Relaxed point defects in KAgLa2Te4 (P21/c)

Each is one defect in a periodic cell, named by the atoms that it adds and removes. Nearby atoms may have rearranged, and its site needn't be the most stable one. Unless it was free, the lattice is the bulk crystal's, which may come from another functional.

Ag in place of one Te atom (Ag9K8La16Te31, charge +1), relaxed in r2SCAN:
64
Lattice="1.3559 9.3718 -8.0039 1.3559 -9.3718 -8.0039 -15.6794 0 0.0198" pbc="T T T"
La -1.206 -1.166 -14.626
K -5.441 1.165 -14.003
La -9.724 -1.235 -13.309
Te 0.323 -3.505 -13.008
Te 0.46 1.145 -13.019
Ag -12.576 -3.532 -12.431
Te -3.397 3.502 -12.309
Te -3.394 -1.19 -12.25
Te -8.234 1.197 -11.786
Te -8.213 -3.534 -11.706
Ag 0.937 3.518 -11.555
Te -11.986 -1.157 -11.012
Te -11.927 3.508 -11.012
La -1.813 1.178 -10.652
La -1.89 5.821 -10.652
La -1.858 -3.54 -10.625
K -6.123 -5.865 -9.986
K -6.14 -1.168 -9.998
K -6.126 3.511 -10.004
La -10.409 1.158 -9.369
La -10.468 -3.509 -9.341
La -10.473 5.89 -9.328
Te -0.234 -5.87 -8.988
Te -0.353 -1.194 -9.002
Te -0.282 3.533 -9.006
Te -0.362 8.179 -9.012
Ag -13.24 -1.179 -8.464
Ag -13.302 8.213 -8.458
Te -4.066 -8.203 -8.284
Te -4.074 -3.521 -8.262
Te -4.076 1.167 -8.315
Te -4.085 5.868 -8.263
Te -8.926 -5.891 -7.723
Te -8.893 -1.17 -7.706
Te -8.892 3.516 -7.744
Te -8.9 8.228 -7.702
Ag 0.233 -8.247 -7.58
Ag 0.25 1.172 -7.55
Ag -12.696 -8.212 -7.025
Te -12.694 -3.542 -6.988
Te -12.617 1.191 -7.015
Te -12.692 5.892 -6.975
La -2.495 -5.871 -6.641
La -2.561 -1.154 -6.637
La -2.514 3.496 -6.649
K -6.814 -3.518 -6.005
K -6.798 1.175 -6.011
K -6.813 5.857 -6
La -11.145 -1.164 -5.367
La -11.112 3.527 -5.378
La -11.053 -5.741 -5.306
Te -1.038 -3.493 -5.002
Te -0.965 1.148 -5.002
Ag -13.934 -3.49 -4.436
Te -4.772 -1.181 -4.253
Te -4.757 3.528 -4.287
Te -9.565 -3.487 -3.69
Te -9.563 1.181 -3.734
Ag -0.415 3.507 -3.555
Te -13.362 -1.128 -2.971
Te -13.288 3.477 -2.972
La -3.2 1.189 -2.662
K -7.485 -1.155 -1.974
La -11.721 1.151 -1.409

Ag in place of one Te atom (Ag9K8La16Te31, charge +3), loosely relaxed in r2SCAN:
64
Lattice="1.3559 9.3718 -8.0039 1.3559 -9.3718 -8.0039 -15.6794 0 0.0198" pbc="T T T"
La -1.282 -1.227 -14.654
K -5.393 1.19 -14.019
La -9.577 -1.376 -13.229
Te 0.341 -3.473 -13.029
Te 0.334 1.172 -13.05
Ag -12.587 -3.577 -12.489
Te -3.413 -1.154 -12.264
Te -3.402 3.529 -12.324
Te -8.252 1.195 -11.868
Te -8.146 -3.608 -11.673
Ag 0.917 3.586 -11.56
Ag -13.08 1.182 -11.497
Te -11.931 -1.233 -11
Te -11.849 3.568 -10.963
La -1.868 -3.502 -10.653
La -1.915 5.852 -10.664
La -1.884 1.212 -10.63
K -6.041 -5.876 -9.974
K -6.106 -1.147 -10.007
K -6.094 3.496 -10.019
La -10.423 -3.585 -9.312
La -10.283 1.149 -9.348
La -10.351 5.949 -9.295
Te -0.323 -1.144 -9.056
Te -0.228 -5.773 -9.011
Te -0.262 3.566 -9.026
Ag -13.539 7.387 -9.022
Ag -13.251 -1.218 -8.447
Te -4.017 -8.182 -8.283
Te -4.073 -3.451 -8.29
Te -4.066 1.188 -8.3
Te -4.106 5.839 -8.286
Te -8.83 3.528 -7.753
Ag -0.304 -8.153 -7.695
Te -8.94 -5.945 -7.726
Te -8.847 -1.215 -7.738
Te -8.928 8.317 -7.69
Ag 0.265 1.208 -7.579
Te -12.575 1.174 -7.084
Te -12.662 -3.582 -6.998
Te -12.599 5.879 -6.966
La -2.558 -5.758 -6.689
La -2.52 -1.111 -6.657
La -2.491 3.513 -6.663
K -6.736 1.176 -6.054
K -6.764 -3.497 -6.023
K -6.789 5.879 -6.009
La -11.107 -1.171 -5.446
La -11.078 3.485 -5.442
La -10.934 -5.628 -5.256
Te -1.015 -3.456 -5.005
Te -0.915 1.171 -5.021
Ag -13.933 -3.492 -4.472
Te -4.744 -1.156 -4.296
Te -4.748 3.56 -4.325
Te -9.465 1.167 -3.818
Te -9.48 -3.421 -3.671
Ag -0.421 3.529 -3.574
Te -13.277 -1.129 -3.038
Te -13.259 3.463 -3.012
La -3.209 1.234 -2.735
K -7.399 -1.115 -1.968
La -11.591 1.171 -1.594
Te -1.768 -1.159 -1.022

Ag in place of one Te atom (Ag9K8La16Te31, charge -1), relaxed in r2SCAN:
64
Lattice="1.3559 9.3718 -8.0039 1.3559 -9.3718 -8.0039 -15.6794 0 0.0198" pbc="T T T"
La -1.235 -1.148 -14.644
K -5.511 1.209 -14.029
La -9.753 -1.196 -13.387
Te 0.357 1.152 -13.005
Ag -12.559 -3.477 -12.489
Te -3.437 -1.171 -12.259
Te -3.4 3.504 -12.283
Te -8.217 -3.519 -11.736
Te -8.2 1.178 -11.734
Ag 0.96 3.511 -11.535
Te -12.003 -1.055 -11.172
Te -11.983 3.391 -10.817
La -1.846 5.836 -10.661
La -1.888 -3.504 -10.624
La -1.83 1.157 -10.623
K -6.23 -5.875 -10
K -6.18 -1.189 -9.98
K -6.15 3.509 -10.004
La -10.517 -3.415 -9.414
La -10.459 5.857 -9.389
La -10.389 1.091 -9.341
Te -0.293 -5.823 -8.995
Te -0.288 -1.209 -8.992
Te -0.326 3.529 -8.994
Ag -12.959 -1.278 -8.504
Ag -13.244 8.206 -8.415
Te -4.109 -8.186 -8.301
Te -4.095 -3.518 -8.25
Te -4.082 1.141 -8.281
Te -4.091 5.874 -8.29
Te -8.87 8.222 -7.757
Te -9.03 -5.799 -7.723
Te -8.874 -1.228 -7.671
Te -8.862 3.494 -7.737
Ag 0.257 -8.189 -7.538
Ag 0.268 1.167 -7.548
Te -12.631 -8.159 -6.992
Ag -12.838 -3.503 -7.009
Te -12.638 1.208 -7.014
Te -12.672 5.828 -7.02
La -2.519 -5.859 -6.624
La -2.51 -1.18 -6.634
La -2.556 3.505 -6.648
K -6.858 -3.539 -5.985
K -6.853 1.141 -5.994
K -6.852 5.869 -6.023
La -11.3 -1.323 -5.446
La -11.106 3.486 -5.391
La -11.192 -5.842 -5.278
Te -0.952 -3.523 -5.019
Te -0.997 1.174 -5.002
Te -1.067 5.878 -5.017
Ag -13.642 -3.664 -4.455
Te -4.744 -1.19 -4.271
Te -4.794 3.534 -4.278
Te -9.632 1.117 -3.771
Te -9.553 -3.536 -3.707
Ag -0.429 3.529 -3.547
Te -13.417 -1.175 -2.956
Te -13.313 3.536 -3.004
La -3.213 1.195 -2.646
K -7.531 -1.177 -2.044
La -11.817 1.147 -1.389
Te -1.74 -1.172 -0.998

Ag in place of one Te atom (Ag9K8La16Te31, charge -3), relaxed in r2SCAN:
64
Lattice="1.3559 9.3718 -8.0039 1.3559 -9.3718 -8.0039 -15.6794 0 0.0198" pbc="T T T"
La -1.262 -1.153 -14.644
K -5.513 1.197 -14.024
La -9.737 -1.19 -13.373
Te 0.311 -3.472 -13.007
Te 0.357 1.13 -12.987
Ag -12.535 -3.481 -12.493
Te -3.448 -1.163 -12.269
Te -3.433 3.493 -12.284
Te -8.197 -3.524 -11.734
Te -8.173 1.175 -11.734
Ag 0.924 3.522 -11.525
Te -11.988 -1.062 -11.172
Te -11.994 3.392 -10.838
La -1.872 5.832 -10.67
La -1.9 -3.493 -10.623
La -1.822 1.15 -10.608
K -6.223 -5.884 -10.012
K -6.176 -1.185 -9.988
K -6.163 3.5 -10.013
La -10.403 1.094 -9.365
La -10.471 5.854 -9.439
La -10.524 -3.438 -9.343
Te -0.299 -5.826 -8.969
Te -0.283 -1.237 -8.973
Te -0.332 3.559 -8.968
Te -0.395 8.187 -8.991
Ag -12.99 -1.289 -8.464
Ag -13.249 8.219 -8.401
Te -4.119 -8.177 -8.293
Te -4.121 -3.531 -8.264
Te -4.094 1.161 -8.279
Te -4.119 5.857 -8.292
Te -8.943 -5.866 -7.754
Te -8.867 8.204 -7.762
Te -8.848 -1.19 -7.687
Te -8.865 3.5 -7.748
Ag 0.248 1.165 -7.553
Ag 0.245 -8.2 -7.522
Te -12.616 -8.152 -6.986
Ag -12.649 -3.557 -7.009
Te -12.643 1.259 -7.029
Te -12.648 5.836 -7.018
La -2.54 -1.189 -6.663
La -2.522 -5.849 -6.611
La -2.552 3.51 -6.633
K -6.875 -3.546 -6.001
K -6.854 1.153 -6.001
K -6.852 5.866 -6.023
La -11.315 -1.353 -5.495
La -11.092 3.482 -5.382
La -11.185 -5.774 -5.322
Te -0.978 -3.5 -4.986
Te -1.008 1.143 -4.992
Ag -13.656 -3.621 -4.486
Te -4.771 -1.18 -4.279
Te -4.804 3.533 -4.283
Te -9.614 1.106 -3.788
Te -9.523 -3.512 -3.699
Ag -0.475 3.519 -3.544
Te -13.327 3.52 -3.011
Te -13.41 -1.157 -2.933
La -3.223 1.202 -2.633
K -7.53 -1.167 -2.032
La -11.786 1.153 -1.392

Ag in place of one Te atom (Ag9K8La16Te31, charge +2, atomic moments summing to 0.4 μB), relaxed in r2SCAN:
64
Lattice="1.3559 9.3718 -8.0039 1.3559 -9.3718 -8.0039 -15.6794 0 0.0198" pbc="T T T"
La -1.266 -1.228 -14.645
K -5.42 1.193 -14.014
La -9.608 -1.435 -13.209
Te 0.364 -3.473 -13.024
Te 0.342 1.177 -13.039
Ag -12.505 -3.641 -12.458
Te -3.416 -1.155 -12.264
Te -3.407 3.532 -12.32
Te -8.271 1.181 -11.874
Te -8.097 -3.639 -11.657
Ag 0.916 3.607 -11.55
Ag -13.138 1.207 -11.355
Te -11.972 -1.224 -11.032
Te -11.856 3.607 -11
La -1.86 -3.503 -10.665
La -1.907 5.854 -10.672
La -1.87 1.21 -10.633
K -6.045 -5.888 -9.973
K -6.124 -1.144 -10.013
K -6.118 3.492 -10.025
La -10.441 -3.579 -9.368
La -10.334 1.149 -9.364
La -10.362 5.951 -9.302
Te -0.33 -1.151 -9.051
Ag -13.529 7.36 -9.063
Te -0.242 -5.78 -9.02
Te -0.274 3.567 -9.02
Ag -13.232 -1.215 -8.456
Te -4.023 -8.185 -8.278
Te -4.071 -3.454 -8.297
Te -4.066 1.191 -8.308
Te -4.104 5.839 -8.29
Te -8.855 -1.211 -7.754
Te -8.846 3.526 -7.757
Ag -0.32 -8.157 -7.69
Te -8.907 -5.906 -7.722
Te -8.918 8.295 -7.666
Ag 0.271 1.202 -7.579
Te -12.59 1.177 -7.068
Te -12.667 -3.583 -7.004
Te -12.631 5.843 -6.999
La -2.551 -5.76 -6.677
La -2.522 -1.112 -6.66
La -2.484 3.515 -6.654
K -6.755 1.174 -6.086
K -6.778 -3.485 -6.033
K -6.8 5.866 -6.019
La -11.103 -1.165 -5.444
La -11.087 3.501 -5.42
La -10.921 -5.601 -5.259
Te -1.009 -3.447 -5.007
Te -0.93 1.169 -5.026
Ag -13.897 -3.413 -4.464
Te -4.751 -1.153 -4.301
Te -4.75 3.556 -4.326
Te -9.428 1.168 -3.845
Te -9.449 -3.407 -3.664
Ag -0.402 3.53 -3.576
Te -13.263 -1.059 -3.029
Te -13.275 3.373 -2.997
La -3.208 1.23 -2.735
K -7.415 -1.114 -1.963
La -11.501 1.185 -1.572
Te -1.762 -1.162 -1.025

Ag in place of one Te atom (Ag9K8La16Te31, charge -2, atomic moments summing to 0.4 μB), relaxed in r2SCAN:
64
Lattice="1.3559 9.3718 -8.0039 1.3559 -9.3718 -8.0039 -15.6794 0 0.0198" pbc="T T T"
La -1.238 -1.154 -14.646
K -5.522 1.199 -14.03
La -9.75 -1.191 -13.365
Te 0.293 -3.497 -13.014
Te 0.348 1.147 -13.005
Ag -12.539 -3.477 -12.482
Te -3.439 -1.174 -12.26
Te -3.413 3.492 -12.28
Te -8.209 -3.52 -11.721
Te -8.185 1.182 -11.737
Ag 0.961 3.513 -11.535
Te -12.007 -1.056 -11.167
Te -11.983 3.399 -10.835
La -1.859 5.836 -10.67
La -1.888 -3.504 -10.621
La -1.829 1.148 -10.617
K -6.24 -5.88 -10.01
K -6.194 -1.186 -9.993
K -6.172 3.505 -10.014
La -10.407 1.094 -9.357
La -10.472 5.863 -9.418
La -10.535 -3.433 -9.329
Te -0.306 -5.836 -8.995
Te -0.301 -1.22 -8.986
Te -0.335 3.528 -8.996
Te -0.393 8.191 -9.002
Ag -12.969 -1.267 -8.463
Ag -13.242 8.223 -8.398
Te -4.112 -8.191 -8.299
Te -4.108 -3.522 -8.259
Te -4.091 1.144 -8.282
Te -4.103 5.865 -8.287
Te -8.87 8.21 -7.75
Te -8.941 -5.864 -7.746
Te -8.846 -1.194 -7.678
Te -8.864 3.5 -7.746
Ag 0.272 1.16 -7.55
Ag 0.271 -8.202 -7.533
Te -12.62 -8.149 -6.983
Ag -12.708 -3.533 -7.008
Te -12.642 1.261 -7.015
Te -12.664 5.836 -7.013
La -2.526 -5.858 -6.621
La -2.524 -1.188 -6.644
La -2.555 3.502 -6.645
K -6.881 -3.548 -5.998
K -6.864 1.151 -5.999
K -6.87 5.865 -6.02
La -11.311 -1.345 -5.484
La -11.092 3.49 -5.378
La -11.181 -5.772 -5.329
Te -0.976 -3.524 -5.017
Te -1.009 1.16 -5.004
Ag -13.646 -3.622 -4.474
Te -4.763 -1.19 -4.276
Te -4.798 3.531 -4.276
Te -9.622 1.11 -3.785
Te -9.53 -3.51 -3.691
Ag -0.428 3.514 -3.546
Te -13.314 3.528 -3.001
Te -13.416 -1.156 -2.936
La -3.221 1.188 -2.642
K -7.544 -1.169 -2.038
La -11.794 1.151 -1.388

Ag in place of one La atom (Ag9K8La15Te32, charge -2), loosely relaxed in r2SCAN:
64
Lattice="1.3559 9.3718 -8.0039 1.3559 -9.3718 -8.0039 -15.6794 0 0.0198" pbc="T T T"
La -1.236 -1.148 -14.642
K -5.506 1.17 -14.017
La -9.838 -1.195 -13.276
Te 0.34 1.176 -13.016
Ag -12.549 -3.504 -12.407
Te -3.434 -1.169 -12.258
Te -3.427 3.523 -12.293
Te -8.186 1.173 -11.783
Te -8.23 -3.556 -11.738
Ag 0.985 3.521 -11.535
Te -11.99 -1.182 -11.015
Te -11.939 3.506 -10.991
La -1.895 -3.509 -10.635
La -1.866 1.189 -10.637
La -1.901 5.845 -10.646
K -6.198 -5.845 -10.01
K -6.22 -1.182 -10.017
K -6.202 3.52 -10.02
La -10.473 -3.44 -9.383
La -10.49 5.811 -9.377
Ag -8.977 1.167 -9.096
Te -0.325 -5.837 -9.016
Te -0.379 -1.167 -9.008
Te -0.339 3.533 -9.009
Ag -13.154 -1.162 -8.472
Ag -13.216 8.188 -8.462
Te -4.131 -8.195 -8.291
Te -4.121 -3.502 -8.28
Te -4.132 1.174 -8.302
Te -4.116 5.878 -8.278
Te -8.917 -5.874 -7.731
Te -8.835 -1.236 -7.658
Te -8.832 3.591 -7.69
Te -8.926 8.193 -7.695
Ag 0.27 -8.188 -7.543
Ag 0.3 1.188 -7.506
Te -12.626 -8.193 -6.993
Te -12.688 -3.53 -7.015
Te -12.631 1.167 -6.992
Te -12.706 5.834 -7.006
La -2.566 3.508 -6.653
La -2.549 -5.853 -6.649
La -2.589 -1.144 -6.646
K -6.864 -3.54 -5.986
K -6.866 1.179 -6.013
K -6.864 5.883 -5.988
La -11.134 3.46 -5.455
La -11.151 -1.142 -5.427
La -11.143 -5.848 -5.293
Te -1.064 -3.487 -5.013
Te -1.035 1.182 -4.997
Te -1.071 5.875 -5.023
Ag -13.843 -3.536 -4.427
Te -4.796 3.536 -4.278
Te -4.8 -1.172 -4.246
Te -9.581 -3.503 -3.713
Te -9.558 1.175 -3.737
Ag -0.356 3.552 -3.551
Te -13.356 -1.135 -3
Te -13.274 3.474 -2.986
La -3.24 1.196 -2.646
K -7.572 -1.176 -2.001
La -11.775 1.141 -1.358
Te -1.744 -1.171 -1.009

Ag in place of one La atom (Ag9K8La15Te32, charge -1, atomic moments summing to 0.6 μB), relaxed in r2SCAN:
64
Lattice="1.3559 9.3718 -8.0039 1.3559 -9.3718 -8.0039 -15.6794 0 0.0198" pbc="T T T"
La -1.223 -1.145 -14.637
K -5.509 1.17 -14.006
La -9.84 -1.176 -13.289
Te 0.361 1.177 -13.006
Ag -12.562 -3.487 -12.412
Te -3.426 -1.173 -12.257
Te -3.427 3.528 -12.295
Te -8.195 1.181 -11.769
Te -8.232 -3.535 -11.732
Ag 0.985 3.529 -11.539
Te -12.001 -1.182 -10.989
Te -11.939 3.5 -10.987
La -1.892 -3.521 -10.638
La -1.863 1.197 -10.649
La -1.9 5.853 -10.642
K -6.193 -5.842 -10.005
K -6.212 -1.177 -10.017
K -6.196 3.517 -10.013
La -10.469 -3.468 -9.376
La -10.489 5.83 -9.374
Ag -9.023 1.143 -9.098
Te -0.316 -5.833 -9.009
Te -0.374 -1.164 -9.011
Te -0.324 3.543 -9.009
Ag -13.198 -1.159 -8.47
Ag -13.226 8.184 -8.482
Te -4.117 -8.192 -8.293
Te -4.111 -3.498 -8.273
Te -4.119 1.179 -8.303
Te -4.12 5.88 -8.269
Te -8.916 -5.875 -7.737
Te -8.844 -1.24 -7.668
Te -8.87 3.563 -7.705
Te -8.931 8.191 -7.691
Ag 0.262 -8.187 -7.54
Ag 0.281 1.199 -7.53
Te -12.63 -8.195 -7.006
Te -12.693 -3.526 -7.011
Te -12.642 1.163 -7.004
Te -12.706 5.837 -7.002
La -2.556 3.515 -6.652
La -2.542 -5.853 -6.647
La -2.584 -1.146 -6.643
K -6.858 -3.539 -5.989
K -6.866 1.175 -6.012
K -6.864 5.878 -5.991
La -11.111 -1.186 -5.402
La -11.111 3.506 -5.418
La -11.139 -5.858 -5.314
Te -1.06 -3.484 -5.009
Te -1.005 1.176 -5.001
Te -1.064 5.876 -5.019
Ag -13.876 -3.555 -4.428
Te -4.791 -1.168 -4.254
Te -4.79 3.533 -4.286
Te -9.576 -3.521 -3.704
Te -9.565 1.178 -3.746
Ag -0.387 3.543 -3.546
Te -13.362 -1.143 -3.029
Te -13.288 3.472 -3.005
La -3.226 1.196 -2.642
K -7.563 -1.173 -1.994
La -11.775 1.145 -1.355
Te -1.735 -1.171 -1.003

La in place of one Te atom (Ag8K8La17Te31, charge +1), loosely relaxed in r2SCAN:
64
Lattice="1.3559 9.3718 -8.0039 1.3559 -9.3718 -8.0039 -15.6794 0 0.0198" pbc="T T T"
La -1.185 -1.21 -14.664
K -5.477 1.23 -14.014
La -9.747 -1.081 -13.363
Te 0.383 1.098 -13.017
Ag -12.534 -3.322 -12.431
Te -3.391 -1.186 -12.267
Te -3.363 3.455 -12.223
Te -8.178 -3.448 -11.785
Te -8.119 1.214 -11.678
Ag 1.044 3.408 -11.533
Te -11.944 -0.942 -11.08
Te -12.017 -5.643 -10.833
Te -11.913 3.527 -10.809
La -1.962 -3.551 -10.695
La -1.774 1.104 -10.622
La -1.779 5.766 -10.641
K -6.208 -5.864 -10.016
K -6.129 -1.184 -9.973
K -6.118 3.533 -9.937
La -10.32 -3.292 -9.424
La -10.33 1.221 -9.302
La -10.431 5.956 -9.289
Te -0.407 -5.989 -9.071
Te -0.247 3.447 -9.007
Te -0.341 8.148 -9.042
Te -0.184 -1.364 -8.936
Ag -13.228 8.379 -8.386
Te -4.097 -8.246 -8.321
Te -4.092 -3.571 -8.256
Ag -12.667 -1.425 -8.296
Te -4.031 1.1 -8.291
Te -4.011 5.827 -8.31
Te -8.991 -5.727 -7.697
Te -8.865 8.331 -7.716
Te -8.822 -1.128 -7.625
Te -8.876 3.583 -7.649
Ag 0.315 -8.326 -7.514
La -14.272 -3.856 -7.488
Ag 0.314 1.101 -7.526
Te -12.627 -7.944 -6.956
Te -12.608 1.235 -7.012
Te -12.7 5.971 -6.972
La -2.485 3.454 -6.661
La -2.614 -5.962 -6.61
La -2.545 -1.228 -6.649
K -6.795 5.906 -6.052
K -6.844 -3.539 -5.96
K -6.834 1.174 -5.976
La -11.225 -1.221 -5.385
La -11.18 3.579 -5.361
La -11.014 -5.797 -5.159
Te -0.836 -3.616 -5.115
Te -0.978 1.077 -5.003
Te -1.042 5.831 -4.977
Ag -13.305 -3.579 -4.63
Te -4.738 -1.295 -4.281
Te -4.764 3.48 -4.314
Te -9.658 1.225 -3.764
Te -9.52 -3.448 -3.642
Ag -0.413 3.435 -3.607
Te -13.378 -1.129 -2.936
La -3.27 1.057 -2.719
K -7.524 -1.148 -2.018
La -11.807 1.231 -1.374

La in place of one Te atom (Ag8K8La17Te31, charge +3, atomic moments summing to 0.7 μB), relaxed in r2SCAN:
64
Lattice="1.3559 9.3718 -8.0039 1.3559 -9.3718 -8.0039 -15.6794 0 0.0198" pbc="T T T"
La -1.112 -1.267 -14.668
K -5.313 1.058 -13.964
La -9.628 -1.156 -13.367
Te 0.522 1.178 -13.094
Ag -12.455 -3.417 -12.518
Te -3.267 -1.217 -12.269
Te -3.374 3.426 -12.275
Te -8.065 1.208 -11.766
Te -8.116 -3.487 -11.698
Ag 0.945 3.401 -11.346
Te -11.919 -1.055 -11.055
Te -11.835 3.638 -11.128
Te -11.848 -5.765 -10.98
La -1.806 -3.557 -10.662
La -1.76 1.109 -10.598
La -1.876 5.719 -10.616
K -6.008 -5.844 -10.044
K -6.029 -1.162 -10.017
K -6.056 3.511 -9.965
La -10.401 -3.34 -9.481
La -10.294 1.214 -9.381
La -10.319 5.985 -9.365
Te -0.284 8.009 -9.097
Te -0.257 -5.996 -9.029
Te -0.256 -1.267 -8.996
Te -0.228 3.465 -8.915
Ag -13.155 -1.052 -8.517
Ag -13.178 8.238 -8.502
Te -4.028 -8.299 -8.314
Te -4.031 -3.526 -8.284
Te -3.977 1.119 -8.289
Te -4 5.796 -8.239
Te -8.788 -1.159 -7.756
Te -8.829 3.582 -7.778
Ag 0.395 -8.523 -7.699
Te -8.799 8.334 -7.746
Ag 0.364 1.075 -7.511
Te -12.447 -8.134 -7.034
Te -12.493 -3.405 -6.992
Te -12.497 1.247 -7.029
Te -12.564 5.922 -7.041
La -2.672 -5.933 -6.696
La -2.48 -1.186 -6.654
La -2.449 3.429 -6.601
La -14.472 -5.794 -6.183
K -6.725 -3.494 -6.003
K -6.715 1.177 -6.029
K -6.735 5.857 -6.002
La -10.944 -1.053 -5.353
La -11.021 3.605 -5.406
La -10.828 -5.784 -5.339
Te -0.913 -3.638 -4.999
Te -0.874 1.06 -4.978
Te -0.931 5.809 -4.986
Ag -13.79 -3.175 -4.412
Te -4.677 -1.285 -4.287
Te -4.665 3.466 -4.268
Te -9.433 -3.439 -3.725
Te -9.438 1.292 -3.732
Ag -0.323 3.425 -3.579
Te -13.23 -0.952 -2.991
La -3.177 1.05 -2.709
K -7.404 -1.182 -2.007
La -11.657 1.237 -1.454

La in place of one Te atom (Ag8K8La17Te31, charge +5), loosely relaxed in r2SCAN:
64
Lattice="1.3559 9.3718 -8.0039 1.3559 -9.3718 -8.0039 -15.6794 0 0.0198" pbc="T T T"
La -1.062 -1.271 -14.646
K -5.25 0.942 -13.919
La -9.638 -1.157 -13.385
Te 0.527 1.298 -13.14
Ag -12.477 -3.422 -12.493
Te -3.208 -1.221 -12.254
Te -3.387 3.411 -12.242
Te -8.111 -3.472 -11.694
Te -8.026 1.137 -11.691
Ag 1.012 3.428 -11.293
Te -12.007 -1.004 -11.067
Te -11.81 3.542 -11.098
Te -11.814 -5.736 -10.887
La -1.794 -3.58 -10.668
La -1.72 1.115 -10.581
La -1.882 5.718 -10.569
K -5.947 -5.854 -10.136
K -5.98 -1.167 -10.022
K -6.013 3.47 -9.874
La -10.435 -3.2 -9.575
La -10.307 1.188 -9.29
La -10.3 5.885 -9.282
Te -0.266 8.03 -9.087
Te -0.253 -5.989 -8.984
Te -0.257 -1.309 -8.937
Te -0.197 3.452 -8.885
Ag -13.176 8.166 -8.551
Ag -13.197 -1.035 -8.479
Te -4.031 -8.343 -8.333
Te -4.052 -3.514 -8.319
Te -3.956 1.122 -8.288
Te -3.985 5.8 -8.2
Te -8.847 8.349 -7.786
Ag 0.463 -8.501 -7.688
Te -8.736 -1.206 -7.747
Te -8.815 3.513 -7.702
Ag 0.371 1.051 -7.483
Te -12.398 -8.025 -7.014
Te -12.333 -3.502 -6.959
Te -12.56 5.909 -7.001
Te -12.475 1.164 -6.911
La -2.815 -5.945 -6.739
La -2.526 -1.18 -6.643
La -2.423 3.418 -6.584
La -14.52 -5.642 -6.159
K -6.682 1.148 -5.993
K -6.715 5.855 -5.984
K -6.639 -3.446 -5.938
Ag -14.508 -1.878 -5.721
La -10.833 -1.123 -5.325
La -11.017 3.587 -5.337
La -10.786 -5.868 -5.055
Te -0.987 -3.648 -5.026
Te -0.917 5.788 -4.969
Te -0.833 1.022 -4.944
Te -4.641 3.45 -4.27
Te -4.664 -1.284 -4.243
Te -9.356 -3.514 -3.654
Te -9.464 1.248 -3.656
Ag -0.267 3.415 -3.59
Te -13.285 -1.305 -3.109
La -3.156 1.047 -2.695
K -7.376 -1.218 -1.981
La -11.879 0.989 -1.642

La in place of one Te atom (Ag8K8La17Te31, charge -1), loosely relaxed in r2SCAN:
64
Lattice="1.3559 9.3718 -8.0039 1.3559 -9.3718 -8.0039 -15.6794 0 0.0198" pbc="T T T"
Ag -10.837 1.258 -14.897
La -1.177 -1.268 -14.747
K -5.485 1.09 -14.065
La -9.774 -1.155 -13.444
Te 0.362 1.104 -13.067
Ag -12.519 -3.519 -12.523
Te -3.397 -1.24 -12.344
Te -3.471 3.384 -12.296
Te -8.199 -3.51 -11.783
Te -8.106 1.093 -11.669
Ag 0.92 3.333 -11.365
Te -11.883 3.478 -11.18
Te -11.993 -1.158 -11.04
La -1.907 -3.592 -10.705
La -1.862 1.079 -10.662
La -1.932 5.701 -10.682
K -6.117 -5.894 -10.09
K -6.128 -1.251 -10.025
K -6.141 3.448 -9.981
La -10.396 -3.508 -9.429
La -10.387 1.114 -9.4
La -10.464 5.87 -9.371
Te -0.413 -5.979 -9.108
Te -0.432 8.001 -9.15
Te -0.331 -1.316 -9.04
Te -0.327 3.426 -8.953
Ag -13.19 -1.211 -8.471
Te -4.135 -8.332 -8.365
Te -4.116 -3.551 -8.334
Te -4.075 1.06 -8.295
Te -4.1 5.749 -8.283
Te -8.765 -5.827 -7.859
Te -8.91 3.473 -7.767
Te -8.865 8.136 -7.755
Ag 1.074 -8.941 -7.743
Te -8.89 -1.199 -7.729
Ag 0.263 1.036 -7.56
Te -12.586 -3.587 -6.999
Te -12.602 1.157 -7.035
Te -12.635 5.858 -7.036
La -2.695 -5.972 -6.73
La -2.544 -1.27 -6.678
La -2.542 3.39 -6.641
La -14.561 -6.131 -6.308
K -6.817 -3.577 -6.042
K -6.851 1.11 -6.029
K -6.845 5.802 -6.048
La -10.765 -5.879 -5.354
La -11.133 3.537 -5.401
La -11.104 -1.174 -5.307
Te -0.981 -3.716 -5.061
Te -0.976 1.027 -5.027
Te -1.032 5.789 -5.047
Ag -13.868 -3.336 -4.43
Te -4.788 -1.317 -4.344
Te -4.782 3.424 -4.333
Te -9.478 -3.472 -3.665
Te -9.573 1.181 -3.724
Ag -0.446 3.409 -3.609
Te -13.306 -1.121 -2.954
Te -13.318 3.505 -2.982
La -3.251 1.009 -2.706
K -7.503 -1.209 -2.013
La -11.782 1.152 -1.302
